Relaxed structures from a DFT study of an adatom of Ge on free-standing monolayer 2H-MoS2

They can include metastable forms and reference structures, such as a clean host or a free molecule. Learned potentials proposed many of the starting structures, and made any amorphous part.

A slab (GeMo36S72, charge +2), relaxed in r2SCAN+rVV10:
109
Lattice="19.0338 0 0 -9.5169 16.4837 0 0 0 19" pbc="T T F"
S 3.173 1.83 7.198
S 6.344 1.834 7.168
S 9.518 1.833 7.156
S 12.691 1.834 7.169
S 15.863 1.831 7.2
S -1.592 4.558 7.192
S 1.592 4.56 7.191
S 4.762 4.576 7.168
S 7.933 4.579 7.154
S 11.103 4.579 7.154
S 14.273 4.575 7.169
S -3.174 7.322 7.163
S 0 7.311 7.17
S 3.174 7.321 7.162
S 6.347 7.325 7.156
S 9.517 7.324 7.154
S 12.688 7.325 7.157
S -4.763 10.074 7.162
S -1.588 10.072 7.16
S 1.589 10.072 7.16
S 4.763 10.074 7.162
S 7.934 10.072 7.168
S 11.099 10.072 7.168
S -6.364 12.827 7.191
S -3.185 12.828 7.169
S 0 12.823 7.16
S 3.185 12.828 7.17
S 6.363 12.825 7.191
S 9.517 12.82 7.198
S -4.773 15.582 7.191
S -1.589 15.571 7.162
S 1.589 15.571 7.162
S 4.773 15.581 7.192
S 0.001 1.814 7.258
S -7.946 15.576 7.257
S 7.947 15.576 7.257
Mo 6.353 0.006 8.73
Mo 9.517 0.003 8.717
Mo 12.682 0.005 8.731
Mo 4.774 2.755 8.741
Mo 7.937 2.751 8.717
Mo 11.099 2.751 8.717
Mo 14.262 2.755 8.742
Mo 0 5.486 8.741
Mo 3.182 5.498 8.731
Mo 6.352 5.496 8.716
Mo 9.518 5.494 8.711
Mo 12.683 5.496 8.717
Mo 15.852 5.498 8.731
Mo -1.588 8.239 8.719
Mo 1.589 8.239 8.719
Mo 4.763 8.24 8.716
Mo 7.933 8.234 8.717
Mo 11.102 8.235 8.717
Mo 14.272 8.24 8.717
Mo -3.175 10.989 8.719
Mo 0 10.989 8.714
Mo 3.175 10.989 8.719
Mo 6.346 10.978 8.73
Mo 9.517 10.972 8.741
Mo 12.688 10.979 8.73
Mo -4.766 13.74 8.739
Mo -1.587 13.739 8.719
Mo 1.587 13.739 8.719
Mo 4.765 13.74 8.74
Mo 0.001 0 8.827
Mo 3.19 0.026 8.776
Mo 15.844 0.026 8.776
Mo 1.619 2.749 8.776
Mo 17.416 2.748 8.778
Mo 7.945 13.706 8.775
Mo 11.088 13.707 8.775
S 6.369 1.839 10.287
S 9.518 1.834 10.275
S 12.665 1.839 10.288
S 3.222 1.858 10.33
S 15.815 1.857 10.331
S -1.606 4.608 10.303
S 1.606 4.608 10.303
S 4.779 4.595 10.287
S 7.938 4.582 10.273
S 11.097 4.582 10.274
S 14.257 4.595 10.288
S -3.178 7.335 10.279
S 0 7.332 10.281
S 3.178 7.335 10.279
S 6.348 7.324 10.274
S 9.517 7.318 10.273
S 12.686 7.324 10.275
S 7.926 10.048 10.287
S 11.108 10.048 10.287
S -4.753 10.064 10.279
S -1.585 10.074 10.272
S 1.585 10.074 10.272
S 4.753 10.064 10.279
S -6.329 12.791 10.301
S -3.167 12.818 10.28
S 0 12.819 10.272
S 3.167 12.818 10.281
S 6.329 12.788 10.302
S 9.517 12.766 10.329
S -4.724 15.569 10.301
S -1.576 15.568 10.279
S 1.576 15.567 10.279
S 4.725 15.569 10.302
S 0.002 1.917 10.364
S -7.857 15.524 10.36
S 7.856 15.523 10.359
Ge 9.514 16.481 11.846

A slab (GeMo36S72, net moment 2 μB), relaxed in r2SCAN+rVV10:
109
Lattice="19.0338 0 0 -9.5169 16.4837 0 0 0 19" pbc="T T F"
S 0.004 1.841 6.804
S 3.174 1.832 6.813
S 6.345 1.831 6.814
S 9.517 1.83 6.814
S 12.69 1.831 6.814
S 15.86 1.841 6.804
S -1.586 4.579 6.815
S 1.587 4.582 6.814
S 4.759 4.579 6.814
S 7.931 4.578 6.814
S 11.103 4.578 6.814
S 14.275 4.581 6.814
S -3.172 7.327 6.816
S 0 7.327 6.816
S 3.172 7.326 6.815
S 6.344 7.325 6.813
S 9.517 7.325 6.813
S 12.69 7.326 6.815
S -4.758 10.073 6.816
S -1.586 10.073 6.817
S 1.586 10.074 6.816
S 4.756 10.071 6.814
S 7.931 10.072 6.812
S 11.105 10.071 6.813
S -6.343 12.82 6.815
S -3.171 12.82 6.816
S 0 12.82 6.816
S 3.172 12.821 6.816
S 6.338 12.813 6.803
S 9.525 12.813 6.803
S -7.921 15.565 6.804
S -4.755 15.567 6.814
S -1.586 15.567 6.816
S 1.584 15.567 6.814
S 4.75 15.565 6.805
S 7.932 15.568 6.821
Mo 0.023 0.013 8.354
Mo 3.175 -0.002 8.368
Mo 6.345 0 8.371
Mo 9.517 0 8.371
Mo 15.841 0.013 8.354
Mo -1.585 2.744 8.368
Mo 1.586 2.75 8.368
Mo 4.76 2.747 8.369
Mo 7.931 2.747 8.37
Mo 11.103 2.747 8.369
Mo 14.277 2.75 8.368
Mo -3.173 5.495 8.371
Mo 0.001 5.495 8.371
Mo 3.173 5.495 8.37
Mo 6.345 5.494 8.369
Mo 9.517 5.494 8.369
Mo 12.689 5.495 8.37
Mo -4.758 8.242 8.372
Mo -1.586 8.242 8.372
Mo 1.586 8.242 8.372
Mo 4.759 8.241 8.37
Mo 7.931 8.24 8.369
Mo 11.103 8.241 8.37
Mo -6.345 10.988 8.371
Mo -3.172 10.989 8.372
Mo 0 10.989 8.373
Mo 3.173 10.989 8.371
Mo 6.343 10.988 8.367
Mo 9.519 10.988 8.367
Mo -7.933 13.738 8.367
Mo -4.758 13.736 8.371
Mo -1.586 13.736 8.372
Mo 1.586 13.737 8.371
Mo 4.763 13.738 8.367
Mo 7.931 13.71 8.353
Mo 3.172 16.482 8.368
S 0.004 1.83 9.925
S 3.174 1.832 9.925
S 6.345 1.832 9.926
S 9.517 1.831 9.926
S 12.689 1.832 9.924
S 15.86 1.83 9.924
S -1.586 4.576 9.925
S 1.587 4.58 9.926
S 4.76 4.579 9.926
S 7.931 4.578 9.925
S 11.103 4.578 9.925
S 14.275 4.579 9.926
S -3.173 7.325 9.928
S 0 7.326 9.928
S 3.173 7.326 9.926
S 6.345 7.325 9.925
S 9.516 7.325 9.925
S 12.688 7.326 9.926
S -4.759 10.073 9.928
S -1.586 10.073 9.928
S 1.587 10.074 9.928
S 4.759 10.073 9.926
S 7.931 10.072 9.924
S 11.103 10.072 9.926
S -6.347 12.822 9.925
S -3.172 12.821 9.928
S 0.001 12.821 9.928
S 3.176 12.823 9.925
S 6.348 12.819 9.924
S 9.514 12.819 9.924
S -7.93 15.571 9.925
S -4.758 15.568 9.926
S -1.586 15.568 9.927
S 1.587 15.568 9.927
S 4.761 15.571 9.924
S 7.931 15.566 9.918
Ge 7.927 15.564 12.197

A slab (GeMo36S72), relaxed in r2SCAN+rVV10:
109
Lattice="19.0338 0 0 -9.5169 16.4837 0 0 0 19" pbc="T T F"
S 0.004 1.836 7.03
S 3.179 1.835 7.032
S 6.351 1.834 7.041
S 15.861 1.833 7.042
S -1.588 4.582 7.036
S 1.59 4.583 7.034
S 4.764 4.583 7.041
S 7.934 4.581 7.05
S -3.176 7.324 7.042
S 0.001 7.328 7.037
S 3.178 7.33 7.043
S -4.762 10.071 7.042
S -1.588 10.072 7.036
S 1.589 10.073 7.039
S -6.342 12.817 7.036
S -3.17 12.82 7.037
S 0.001 12.823 7.039
S 3.174 12.821 7.037
S 9.519 12.819 7.042
S -7.925 15.569 7.03
S -4.752 15.569 7.034
S -1.58 15.571 7.043
S 7.946 15.576 7.006
S 9.521 1.832 7.053
S 12.685 1.822 7.062
S 11.104 4.577 7.055
S 14.272 4.57 7.053
S 6.348 7.329 7.053
S 9.516 7.327 7.055
S 12.685 7.323 7.051
S 4.768 10.078 7.055
S 7.92 10.074 7.063
S 11.094 10.074 7.053
S 6.343 12.821 7.081
S 1.595 15.573 7.054
S 4.758 15.565 7.081
Mo 0.002 0.001 8.586
Mo 3.177 0.003 8.586
Mo 6.347 0.001 8.595
Mo 9.517 -0.001 8.608
Mo 12.675 0 8.625
Mo 1.592 2.75 8.586
Mo 4.761 2.749 8.593
Mo 7.931 2.748 8.604
Mo 11.102 2.748 8.614
Mo 14.273 2.737 8.61
Mo -1.58 2.751 8.59
Mo -3.171 5.493 8.599
Mo 0.001 5.495 8.591
Mo 3.174 5.496 8.595
Mo 6.346 5.495 8.604
Mo 9.517 5.494 8.609
Mo 12.69 5.493 8.609
Mo -4.759 8.241 8.601
Mo -1.587 8.241 8.593
Mo 1.587 8.241 8.595
Mo 4.757 8.242 8.609
Mo 7.931 8.241 8.614
Mo 11.103 8.242 8.609
Mo -6.345 10.991 8.599
Mo -3.173 10.988 8.593
Mo -0.002 10.988 8.592
Mo 3.167 10.991 8.601
Mo 6.338 10.977 8.626
Mo 9.507 10.992 8.61
Mo -7.924 13.74 8.59
Mo -4.757 13.737 8.591
Mo -1.586 13.737 8.595
Mo 1.585 13.731 8.601
Mo 4.731 13.72 8.624
Mo 7.946 13.789 8.585
Mo 6.398 16.469 8.585
S 0.008 1.834 10.144
S 3.173 1.832 10.144
S 15.883 1.822 10.146
S -1.581 4.578 10.15
S 1.587 4.577 10.146
S -0.001 7.325 10.148
S -1.587 10.072 10.149
S -3.173 12.82 10.148
S 9.52 12.843 10.146
S -7.924 15.573 10.144
S -4.759 15.569 10.146
S 6.341 1.83 10.154
S 9.512 1.832 10.165
S 12.684 1.838 10.175
S 4.756 4.576 10.154
S 7.929 4.577 10.162
S 11.103 4.582 10.167
S 14.281 4.575 10.16
S -3.17 7.326 10.153
S 3.167 7.322 10.155
S 6.342 7.321 10.165
S 9.52 7.324 10.167
S 12.693 7.328 10.163
S -4.756 10.075 10.153
S 1.578 10.07 10.154
S 4.745 10.068 10.171
S 7.934 10.065 10.175
S 11.104 10.08 10.16
S -6.342 12.825 10.15
S -0.007 12.815 10.154
S 3.148 12.807 10.165
S 6.364 12.857 10.221
S -1.592 15.564 10.155
S 1.575 15.559 10.171
S 4.799 15.566 10.219
S 7.94 15.573 10.175
Ge 5.511 14.169 11.994

A slab (GeMo36S72, net moment 2 μB), relaxed in r2SCAN+rVV10:
109
Lattice="19.0338 0 0 -9.5169 16.4837 0 0 0 19" pbc="T T F"
S -0.006 1.847 6.813
S 3.166 1.845 6.812
S 6.338 1.844 6.812
S 9.511 1.845 6.812
S 12.682 1.847 6.813
S 15.855 1.845 6.814
S -1.593 4.592 6.815
S 1.579 4.592 6.814
S 4.752 4.591 6.812
S 7.925 4.591 6.813
S 11.098 4.592 6.814
S 14.269 4.592 6.816
S -3.179 7.339 6.816
S -0.007 7.339 6.815
S 3.164 7.337 6.813
S 6.339 7.338 6.812
S 9.513 7.337 6.813
S 12.684 7.339 6.816
S -4.765 10.085 6.815
S -1.593 10.085 6.815
S 1.579 10.085 6.814
S 4.745 10.079 6.803
S 7.932 10.079 6.803
S 11.098 10.085 6.815
S -6.348 12.832 6.813
S -3.179 12.832 6.814
S -0.009 12.832 6.812
S 3.156 12.831 6.802
S 6.339 12.833 6.821
S 9.52 12.83 6.803
S -7.936 15.581 6.812
S -4.764 15.58 6.812
S -1.593 15.58 6.812
S 1.579 15.581 6.811
S 4.75 15.59 6.803
S 7.927 15.59 6.803
Mo -0.007 0.015 8.367
Mo 3.167 0.013 8.368
Mo 6.338 0.013 8.368
Mo 9.51 0.013 8.367
Mo 12.683 0.015 8.367
Mo 15.855 0.009 8.366
Mo -1.592 2.76 8.37
Mo 1.58 2.76 8.369
Mo 4.752 2.76 8.368
Mo 7.924 2.76 8.368
Mo 11.096 2.76 8.369
Mo 14.268 2.76 8.37
Mo -3.179 5.507 8.372
Mo -0.006 5.507 8.371
Mo 3.166 5.506 8.369
Mo 6.338 5.506 8.368
Mo 9.511 5.506 8.37
Mo 12.683 5.507 8.372
Mo -4.765 8.254 8.372
Mo -1.592 8.254 8.372
Mo 1.58 8.254 8.37
Mo 4.75 8.254 8.367
Mo 7.927 8.254 8.368
Mo 11.097 8.254 8.371
Mo -6.35 11.002 8.37
Mo -3.179 11.001 8.371
Mo -0.007 11.002 8.37
Mo 3.169 11.003 8.366
Mo 6.338 10.976 8.354
Mo 9.508 11.003 8.367
Mo -7.935 13.747 8.367
Mo -4.764 13.749 8.369
Mo -1.593 13.749 8.369
Mo 1.578 13.747 8.366
Mo 4.73 13.762 8.353
Mo 7.947 13.762 8.354
S -0.005 1.844 9.925
S 3.167 1.844 9.924
S 6.338 1.844 9.924
S 9.51 1.844 9.924
S 12.682 1.844 9.925
S 15.855 1.84 9.924
S -1.592 4.591 9.927
S 1.581 4.591 9.926
S 4.753 4.591 9.924
S 7.924 4.591 9.925
S 11.096 4.591 9.926
S 14.269 4.591 9.927
S -3.178 7.339 9.928
S -0.006 7.339 9.927
S 3.166 7.338 9.925
S 6.338 7.338 9.923
S 9.51 7.338 9.926
S 12.682 7.339 9.928
S -4.765 10.086 9.927
S -1.592 10.086 9.927
S 1.583 10.088 9.924
S 4.755 10.085 9.923
S 7.921 10.085 9.924
S 11.094 10.088 9.925
S -6.35 12.834 9.925
S -3.178 12.834 9.925
S -0.007 12.834 9.924
S 3.166 12.837 9.923
S 6.338 12.834 9.918
S 9.511 12.837 9.924
S -7.936 15.581 9.923
S -4.765 15.581 9.924
S -1.593 15.581 9.924
S 1.579 15.581 9.922
S 4.749 15.578 9.923
S 7.927 15.579 9.923
Ge 6.329 12.853 12.198

A slab (GeMo36S72, charge +1, net moment 1 μB), relaxed in r2SCAN+rVV10:
109
Lattice="19.0338 0 0 -9.5169 16.4837 0 0 0 19" pbc="T T F"
S 0.004 1.834 7.014
S 3.177 1.834 7.008
S 6.349 1.834 7.012
S 9.519 1.832 7.025
S 12.684 1.819 7.04
S 15.863 1.828 7.03
S -1.586 4.578 7.014
S 1.59 4.581 7.009
S 4.763 4.581 7.012
S 7.932 4.579 7.019
S 11.102 4.575 7.024
S 14.272 4.569 7.025
S -3.175 7.323 7.013
S 0.002 7.327 7.01
S 3.178 7.327 7.016
S 6.346 7.327 7.025
S 9.514 7.326 7.025
S 12.685 7.323 7.02
S -4.762 10.072 7.013
S -1.585 10.074 7.01
S 1.592 10.074 7.017
S 4.767 10.073 7.034
S 7.918 10.075 7.04
S 11.093 10.075 7.025
S -6.345 12.821 7.014
S -3.171 12.822 7.01
S 0.004 12.825 7.017
S 3.18 12.825 7.033
S 9.515 12.823 7.03
S -7.926 15.569 7.014
S -4.754 15.57 7.009
S -1.582 15.572 7.016
S 1.59 15.575 7.034
S 7.937 15.572 7.023
S 6.342 12.819 7.069
S 4.756 15.566 7.069
Mo 0.013 0.007 8.576
Mo 3.179 0.004 8.566
Mo 6.345 0.002 8.568
Mo 9.511 0.002 8.584
Mo 12.668 0.001 8.611
Mo 15.893 0.003 8.594
Mo 4.761 2.748 8.567
Mo 7.929 2.748 8.576
Mo 11.099 2.749 8.588
Mo 14.275 2.741 8.589
Mo -1.579 2.752 8.575
Mo 1.593 2.751 8.566
Mo -3.171 5.493 8.573
Mo 0.003 5.495 8.567
Mo 3.175 5.493 8.568
Mo 6.345 5.492 8.576
Mo 9.515 5.493 8.579
Mo 12.688 5.493 8.579
Mo -4.759 8.241 8.571
Mo -1.586 8.241 8.566
Mo 1.587 8.239 8.57
Mo 4.757 8.235 8.584
Mo 7.93 8.237 8.588
Mo 11.101 8.241 8.579
Mo -6.345 10.991 8.573
Mo -3.172 10.99 8.566
Mo 0 10.989 8.57
Mo 3.172 10.984 8.583
Mo 6.336 10.97 8.611
Mo 9.511 10.991 8.589
Mo -7.923 13.74 8.575
Mo -4.756 13.738 8.566
Mo -1.588 13.738 8.57
Mo 1.581 13.739 8.583
Mo 4.742 13.727 8.61
Mo 7.949 13.761 8.593
S 0.015 1.842 10.128
S 3.177 1.834 10.123
S 6.341 1.832 10.127
S 9.506 1.835 10.14
S 15.878 1.845 10.141
S -1.58 4.585 10.128
S 1.589 4.58 10.123
S 4.757 4.575 10.127
S 7.928 4.577 10.134
S 11.1 4.584 10.138
S 14.278 4.582 10.135
S -3.17 7.327 10.125
S -0.001 7.325 10.123
S 3.166 7.317 10.13
S 6.343 7.315 10.14
S 9.521 7.321 10.138
S 12.692 7.327 10.132
S -4.756 10.074 10.125
S -1.588 10.072 10.122
S 1.577 10.065 10.13
S 11.107 10.074 10.135
S -6.336 12.823 10.128
S -3.174 12.82 10.123
S -0.011 12.817 10.13
S 3.142 12.803 10.146
S 9.537 12.828 10.14
S -7.914 15.575 10.128
S -4.756 15.57 10.123
S -1.597 15.567 10.13
S 12.678 1.847 10.151
S 4.744 10.051 10.152
S 7.939 10.056 10.151
S 6.376 12.829 10.173
S 1.56 15.566 10.152
S 4.782 15.59 10.173
S 7.963 15.586 10.15
Ge 5.399 14.103 11.992

A slab (GeMo36S72, charge +2), relaxed in HSE06:
109
Lattice="18.902 0 0 -9.451 16.3696 0 0 0 19" pbc="T T F"
S 9.451 1.82 7.149
S 7.876 4.547 7.146
S 11.026 4.547 7.147
S 6.302 7.274 7.149
S 9.451 7.275 7.147
S 12.599 7.274 7.149
S 3.147 1.817 7.2
S 6.297 1.821 7.164
S 12.604 1.821 7.164
S 15.754 1.817 7.2
S -1.58 4.525 7.191
S 1.579 4.525 7.191
S 4.726 4.542 7.164
S 14.176 4.542 7.165
S -3.152 7.269 7.157
S -0.001 7.258 7.165
S 3.151 7.269 7.157
S -4.731 10.005 7.157
S -1.579 10.001 7.153
S 1.577 10.001 7.153
S 4.73 10.005 7.157
S 7.879 10.005 7.164
S 11.022 10.005 7.165
S -6.322 12.738 7.191
S -3.165 12.74 7.165
S -0.001 12.734 7.153
S 3.164 12.74 7.165
S 6.32 12.738 7.191
S 9.451 12.734 7.2
S -4.743 15.474 7.191
S -1.58 15.463 7.156
S 1.579 15.463 7.156
S 4.742 15.474 7.191
S -0.001 1.797 7.263
S -7.895 15.47 7.263
S 7.894 15.47 7.263
Mo 6.308 0.005 8.718
Mo 9.45 0.002 8.701
Mo 12.593 0.005 8.718
Mo 4.739 2.736 8.73
Mo 7.88 2.732 8.701
Mo 11.021 2.732 8.701
Mo 14.162 2.736 8.73
Mo 0 5.448 8.73
Mo 3.158 5.46 8.718
Mo 6.306 5.458 8.701
Mo 9.451 5.456 8.695
Mo 12.595 5.458 8.701
Mo 15.743 5.46 8.718
Mo -1.577 8.182 8.705
Mo 1.576 8.182 8.704
Mo 4.728 8.183 8.701
Mo 7.877 8.178 8.701
Mo 11.024 8.178 8.701
Mo 14.173 8.183 8.702
Mo -3.154 10.912 8.705
Mo -0.001 10.912 8.699
Mo 3.153 10.912 8.704
Mo 6.301 10.903 8.718
Mo 9.45 10.896 8.73
Mo 12.6 10.903 8.718
Mo -4.733 13.645 8.73
Mo -1.577 13.643 8.704
Mo 1.575 13.643 8.704
Mo 4.731 13.644 8.73
Mo -0.001 -0.001 8.827
Mo 3.168 0.026 8.77
Mo 15.733 0.026 8.77
Mo 1.606 2.73 8.77
Mo 17.295 2.73 8.77
Mo 7.889 13.612 8.769
Mo 11.012 13.612 8.77
S 9.45 1.822 10.25
S 7.882 4.55 10.248
S 11.018 4.55 10.248
S 6.303 7.273 10.25
S 9.45 7.266 10.248
S -1.574 10.004 10.25
S 1.573 10.004 10.249
S -0.001 12.73 10.249
S 3.2 1.847 10.313
S 6.326 1.826 10.265
S 12.575 1.826 10.265
S 15.701 1.847 10.313
S 0 1.906 10.349
S -1.596 4.58 10.285
S 1.595 4.579 10.284
S 4.745 4.565 10.265
S 14.156 4.565 10.265
S -3.156 7.285 10.256
S 0 7.284 10.259
S 3.156 7.285 10.256
S 12.598 7.273 10.25
S -4.719 9.993 10.256
S 4.718 9.993 10.256
S 7.869 9.976 10.265
S 11.032 9.977 10.265
S -6.282 12.698 10.284
S -3.143 12.727 10.259
S 3.142 12.727 10.259
S 6.281 12.698 10.284
S 9.45 12.673 10.313
S -7.8 15.416 10.349
S 7.798 15.415 10.349
S -4.688 15.46 10.284
S -1.564 15.459 10.256
S 1.562 15.459 10.256
S 4.687 15.46 10.284
Ge -0.001 0 11.854

A slab (GeMo36S72, charge +1, net moment 1 μB), relaxed in HSE06:
109
Lattice="18.902 0 0 -9.451 16.3696 0 0 0 19" pbc="T T F"
S 0.002 1.821 6.997
S 3.154 1.822 6.991
S 6.305 1.822 6.996
S 9.453 1.819 7.009
S 12.596 1.806 7.027
S 15.751 1.814 7.015
S -1.577 4.546 6.997
S 1.578 4.549 6.992
S 4.73 4.549 6.996
S 7.877 4.547 7.003
S 11.024 4.543 7.01
S 14.172 4.537 7.009
S -3.154 7.271 6.996
S 0.001 7.276 6.992
S 3.156 7.277 6.999
S 6.302 7.277 7.009
S 9.447 7.275 7.009
S 12.595 7.272 7.004
S -4.731 10.002 6.996
S -1.575 10.003 6.992
S 1.581 10.004 7
S 4.735 10.004 7.019
S 7.862 10.005 7.026
S 11.015 10.005 7.009
S -6.302 12.731 6.997
S -3.15 12.733 6.992
S 0.003 12.736 7
S 3.157 12.736 7.017
S 9.447 12.733 7.015
S -7.873 15.461 6.997
S -4.722 15.462 6.991
S -1.571 15.464 6.999
S 1.58 15.468 7.019
S 7.88 15.462 7.009
S 6.297 12.729 7.052
S 4.722 15.459 7.053
Mo 3.156 0.004 8.54
Mo 6.3 0.002 8.543
Mo 1.58 2.732 8.54
Mo 4.727 2.729 8.542
Mo -3.15 5.455 8.548
Mo 0.002 5.457 8.541
Mo 3.151 5.455 8.543
Mo -1.576 8.184 8.54
Mo 1.575 8.182 8.544
Mo 14.175 8.184 8.545
Mo -6.302 10.914 8.547
Mo -3.151 10.913 8.54
Mo -0.001 10.912 8.544
Mo -4.724 13.643 8.541
Mo -1.578 13.642 8.544
Mo 0.011 0.006 8.551
Mo 9.445 0.001 8.56
Mo 12.582 0 8.59
Mo 15.779 0.002 8.571
Mo -1.57 2.732 8.551
Mo 7.874 2.729 8.552
Mo 11.022 2.73 8.565
Mo 14.175 2.723 8.566
Mo 6.3 5.454 8.552
Mo 9.449 5.455 8.556
Mo 12.599 5.455 8.555
Mo 4.724 8.179 8.56
Mo 7.875 8.18 8.565
Mo 11.024 8.184 8.555
Mo 3.149 10.908 8.559
Mo 6.292 10.896 8.59
Mo 9.445 10.915 8.566
Mo -7.869 13.644 8.55
Mo 1.57 13.643 8.559
Mo 4.709 13.632 8.585
Mo 7.892 13.663 8.571
S 0.013 1.829 10.095
S 3.154 1.821 10.089
S 6.296 1.818 10.094
S 9.44 1.822 10.108
S 12.591 1.835 10.12
S 15.767 1.833 10.109
S 1.577 4.548 10.089
S 4.722 4.543 10.094
S 7.872 4.545 10.101
S -1.57 4.554 10.094
S 11.023 4.553 10.107
S 14.179 4.551 10.103
S -3.149 7.277 10.092
S -0.002 7.274 10.089
S 3.142 7.266 10.097
S 6.298 7.264 10.108
S 9.454 7.269 10.107
S 12.604 7.277 10.1
S -4.724 10.004 10.091
S -1.578 10.002 10.088
S 1.565 9.995 10.097
S 4.708 9.981 10.119
S 7.885 9.986 10.12
S 11.031 10.004 10.103
S -6.292 12.734 10.094
S -3.153 12.73 10.089
S -0.013 12.727 10.097
S 3.12 12.715 10.114
S 6.326 12.743 10.139
S 9.471 12.738 10.108
S -7.86 15.467 10.095
S -4.724 15.462 10.089
S -1.588 15.458 10.097
S 1.547 15.456 10.12
S 4.748 15.477 10.14
S 7.907 15.477 10.117
Ge 5.384 14.023 12.009

A slab (GeMo36S72, net moment 2 μB), relaxed in HSE06:
109
Lattice="18.902 0 0 -9.451 16.3696 0 0 0 19" pbc="T T F"
S 0.002 1.827 6.797
S 3.151 1.819 6.804
S 6.301 1.818 6.803
S 9.451 1.818 6.803
S 12.602 1.819 6.804
S 15.75 1.827 6.798
S -1.575 4.547 6.806
S 1.576 4.549 6.804
S 4.726 4.547 6.803
S 7.876 4.547 6.803
S 11.027 4.547 6.803
S 14.176 4.549 6.804
S -3.15 7.276 6.806
S 0 7.276 6.806
S 3.15 7.276 6.805
S 6.301 7.275 6.803
S 9.452 7.275 6.803
S 12.602 7.276 6.805
S -4.725 10.004 6.806
S -1.575 10.004 6.807
S 1.575 10.004 6.806
S 4.724 10.002 6.804
S 7.876 10.003 6.804
S 11.028 10.002 6.804
S -6.3 12.732 6.806
S -3.15 12.731 6.806
S 0 12.731 6.806
S 3.15 12.732 6.806
S 6.295 12.726 6.797
S 9.457 12.726 6.798
S -7.868 15.458 6.797
S -4.723 15.459 6.804
S -1.575 15.459 6.805
S 1.573 15.459 6.804
S 4.718 15.458 6.797
S 7.876 15.46 6.816
Mo 0.02 0.012 8.342
Mo 15.732 0.012 8.342
Mo 7.876 13.618 8.342
Mo 3.153 -0.001 8.351
Mo 6.302 0 8.352
Mo 9.451 0 8.352
Mo 12.6 -0.001 8.351
Mo -1.575 2.725 8.351
Mo 1.575 2.731 8.351
Mo 4.727 2.729 8.351
Mo 7.876 2.728 8.351
Mo 11.026 2.729 8.351
Mo 14.177 2.731 8.351
Mo -3.151 5.457 8.353
Mo 0.001 5.457 8.353
Mo 3.151 5.457 8.352
Mo 6.301 5.456 8.351
Mo 9.451 5.456 8.351
Mo 12.601 5.457 8.352
Mo -4.725 8.185 8.354
Mo -1.575 8.185 8.354
Mo 1.575 8.185 8.354
Mo 4.726 8.184 8.352
Mo 7.876 8.184 8.351
Mo 11.026 8.184 8.352
Mo -6.3 10.912 8.353
Mo -3.15 10.913 8.354
Mo 0 10.913 8.354
Mo 3.151 10.912 8.353
Mo 6.299 10.912 8.351
Mo 9.453 10.912 8.351
Mo -7.878 13.643 8.351
Mo -4.725 13.642 8.353
Mo -1.575 13.641 8.354
Mo 1.575 13.642 8.353
Mo 4.728 13.643 8.351
S 0.003 1.818 9.9
S 3.152 1.82 9.898
S 6.301 1.82 9.899
S 9.451 1.819 9.899
S 12.6 1.82 9.898
S 15.749 1.819 9.9
S -1.575 4.545 9.9
S 1.577 4.548 9.9
S 4.727 4.547 9.899
S 7.876 4.547 9.898
S 11.026 4.547 9.899
S 14.176 4.548 9.9
S -3.15 7.275 9.902
S 0 7.275 9.902
S 3.151 7.275 9.9
S 6.301 7.275 9.899
S 9.451 7.275 9.899
S 12.601 7.275 9.9
S -4.726 10.004 9.902
S -1.575 10.004 9.902
S 1.576 10.004 9.901
S 4.726 10.002 9.9
S 7.876 10.002 9.898
S 11.027 10.002 9.9
S -6.302 12.733 9.9
S -3.15 12.732 9.902
S 0 12.732 9.902
S 3.153 12.733 9.9
S 6.303 12.729 9.9
S 9.45 12.729 9.9
S -7.874 15.463 9.9
S -4.724 15.461 9.9
S -1.575 15.461 9.9
S 1.574 15.461 9.9
S 4.724 15.463 9.9
S 7.876 15.46 9.9
Ge 7.877 15.459 12.203
